Relaxed crystal structures

CuNi2Cl6 (C2/m), relaxed in r2SCAN+rVV10:
{"group": "C2/m", "cell": {"a": 18.368, "b": 3.407, "c": 6.109, "beta": 111.27}, "sites": [["Cu", "2a", 0, 0, 0], ["Ni", "4i", 0.1663, 0.5, -0.017], ["Cl", "4i", 0.0818, 0.5, 0.2146], ["Cl", "4i", 0.089, 0, 0.7452], ["Cl", "4i", 0.2459, 0, 0.2279]]}

Ni2FeCl7 (P-1), relaxed in r2SCAN+rVV10:
{"group": "P-1", "cell": {"a": 9.138, "b": 9.138, "c": 6.088, "alpha": 102.59, "beta": 96.16, "gamma": 119.61}, "sites": [["Fe", "2i", 0.265, 0.862, -0.0085], ["Ni", "2i", 0.422, 0.285, -0.0056], ["Ni", "2i", 0.1463, 0.4254, 0.0004], ["Cl", "2i", 0.2926, 0.1051, 0.2332], ["Cl", "2i", 1.0006, 0.259, 0.2431], ["Cl", "2i", 0.8433, 0.8025, 0.2324], ["Cl", "2i", 0.5699, 0.9618, 0.2369], ["Cl", "2i", 0.1394, 0.6749, 0.2304], ["Cl", "2i", 0.7045, 0.3801, 0.2202], ["Cl", "2i", 0.4248, 0.5314, 0.2326]]}

Ni2FeCl7 (C2/m), relaxed in r2SCAN+rVV10:
{"group": "C2/m", "cell": {"a": 5.968, "b": 24.42, "c": 6.048, "beta": 108.63}, "sites": [["Fe", "4g", 0, 0.5685, 0], ["Ni", "4g", 0, 0.1433, 0], ["Ni", "4g", 0, 0.7147, 0], ["Cl", "4i", 0.7281, 0, 0.2456], ["Cl", "8j", 0.2533, 0.0763, 0.2265], ["Cl", "8j", 0.7452, 0.1441, 0.2347], ["Cl", "8j", 0.2417, 0.215, 0.2287]]}

Ni2FeCl7 (P1), relaxed in r2SCAN+rVV10:
{"group": "P1", "cell": {"a": 5.972, "b": 12.541, "c": 7.822, "alpha": 51.77, "beta": 82.59, "gamma": 103.78}, "sites": [["Fe", "1a", 0.5649, 0.1297, 0], ["Fe", "1a", 0.1456, 0.2889, -0.001], ["Ni", "1a", 0.7221, 0.4415, -0.0034], ["Ni", "1a", 0.2943, 0.5842, -0.0029], ["Ni", "1a", 0.8663, 0.7296, -0.0025], ["Ni", "1a", 0.4326, 0.8635, -0.0015], ["Cl", "1a", 0.5659, 0.9046, 0.2405], ["Cl", "1a", 0.4436, 0.1125, 0.7571], ["Cl", "1a", 0.1663, 0.0603, 0.2352], ["Cl", "1a", 0.9961, 0.2625, 0.7633], ["Cl", "1a", 0.7262, 0.1957, 0.2313], ["Cl", "1a", 0.5707, 0.3963, 0.764], ["Cl", "1a", 0.2969, 0.3389, 0.23], ["Cl", "1a", 0.1444, 0.5372, 0.7673], ["Cl", "1a", 0.8705, 0.4809, 0.2254], ["Cl", "1a", 0.712, 0.6773, 0.7683], ["Cl", "1a", 0.4413, 0.6206, 0.2311], ["Cl", "1a", 0.2829, 0.8211, 0.765], ["Cl", "1a", 0.0232, 0.76, 0.2282], ["Cl", "1a", 0.8379, 0.9579, 0.7687]]}

Ni2PdCl6 (C2/m), relaxed in r2SCAN+U:
{"group": "C2/m", "cell": {"a": 18.525, "b": 3.541, "c": 6.341, "beta": 108.78}, "sites": [["Pd", "2a", 0, 0, 0], ["Ni", "4i", 0.1685, 0.5, 0.9998], ["Cl", "4i", 0.0866, 0.5, 0.229], ["Cl", "4i", 0.091, 0, 0.7766], ["Cl", "4i", 0.2468, 0, 0.2197]]}

Ni2PdCl6 (P21/m), relaxed in PBE:
{"group": "P2_1/m", "cell": {"a": 18.615, "b": 3.557, "c": 7.022, "beta": 107.09}, "sites": [["Pd", "2e", 0.0879, 0.25, -0.0001], ["Ni", "2e", 0.2571, 0.75, -0.0001], ["Ni", "2e", 0.4191, 0.25, -0.0002], ["Cl", "2e", 0.996, 0.25, 0.2074], ["Cl", "2e", 0.1829, 0.25, 0.8034], ["Cl", "2e", 0.1731, 0.75, 0.2026], ["Cl", "2e", 0.344, 0.75, 0.8065], ["Cl", "2e", 0.3325, 0.25, 0.193], ["Cl", "2e", 0.5057, 0.25, 0.8066]]}

Ni2PdCl6 (P2/c), relaxed in PBE:
{"group": "P2/c", "cell": {"a": 6.975, "b": 10.737, "c": 6.163, "beta": 106.68}, "sites": [["Pd", "2e", 0, 0.086, 0.25], ["Ni", "2e", 0, 0.4197, 0.25], ["Ni", "2e", 0, 0.7425, 0.25], ["Cl", "4g", 0.2027, 0.0929, 0.9714], ["Cl", "4g", 0.1981, 0.7391, 0.9872], ["Cl", "4g", 0.1945, 0.4185, 0.9803]]}

Ni2PdCl6 (P21/m), relaxed in r2SCAN+rVV10:
{"group": "P2_1/m", "cell": {"a": 18.347, "b": 3.503, "c": 6.055, "beta": 109.61}, "sites": [["Pd", "2e", 0.087, 0.25, -0.0028], ["Ni", "2e", 0.256, 0.75, -0.0034], ["Ni", "2e", 0.4188, 0.25, -0.0013], ["Cl", "2e", 0.0015, 0.25, 0.2478], ["Cl", "2e", 0.1774, 0.25, 0.7625], ["Cl", "2e", 0.1762, 0.75, 0.2376], ["Cl", "2e", 0.3398, 0.75, 0.7681], ["Cl", "2e", 0.3353, 0.25, 0.2267], ["Cl", "2e", 0.5022, 0.25, 0.7703]]}
